Relaxed surfaces of La4In2O (I4/mmm)

Miller indices refer to the conventional cell with roughly a = 4.9 Å, c = 17.4 Å. A slab's termination, or an adsorbate's site, needn't be the most stable one. Unless it was free, the lattice is the bulk crystal's, which may come from another functional.

A (112) slab (16 In, 32 La and 8 O atoms), relaxed in r2SCAN:
56
Lattice="9.4123 0 0 0 13.9287 0 0 0 28.5805" pbc="T T F"
O 0.57 0 8.434
La 2.708 0 9.006
In 2.204 3.619 8.955
In 2.204 10.31 8.955
La 2.887 6.964 9.23
La 8.823 1.8 9.275
La 8.823 12.129 9.275
La 8.708 5.179 9.371
La 8.708 8.75 9.371
In 5.987 0 10.135
La 5.216 3.466 10.066
La 5.216 10.462 10.066
In 5.962 6.964 10.264
O 8.297 3.536 11.058
O 8.297 10.393 11.058
In 0.868 6.964 11.858
In 0.937 0 11.961
La 1.463 3.451 12.18
La 1.463 10.478 12.18
La 7.503 1.741 12.608
La 7.503 12.188 12.608
La 7.528 5.233 12.717
La 7.528 8.696 12.717
La 4.099 0 13.122
La 3.854 6.964 13.132
In 4.623 3.516 13.391
In 4.623 10.413 13.391
O 6.573 0 14.125
O 7.098 6.964 14.455
In 9.048 3.448 15.19
In 9.048 10.48 15.19
La 0.405 0 15.448
La 0.16 6.964 15.459
La 6.144 1.731 15.863
La 6.144 12.198 15.863
La 6.169 5.223 15.973
La 6.169 8.705 15.973
La 2.796 3.513 16.401
La 2.796 10.416 16.401
In 3.323 6.964 16.619
In 3.392 0 16.723
O 5.374 3.428 17.523
O 5.374 10.5 17.523
In 7.71 0 18.316
In 7.685 6.964 18.445
La 8.455 3.498 18.514
La 8.455 10.431 18.514
La 4.963 1.786 19.21
La 4.963 12.143 19.21
La 4.849 5.164 19.306
La 4.849 8.764 19.306
La 1.372 0 19.35
In 2.056 3.346 19.625
La 1.551 6.964 19.574
In 2.056 10.583 19.625
O 3.689 6.964 20.147
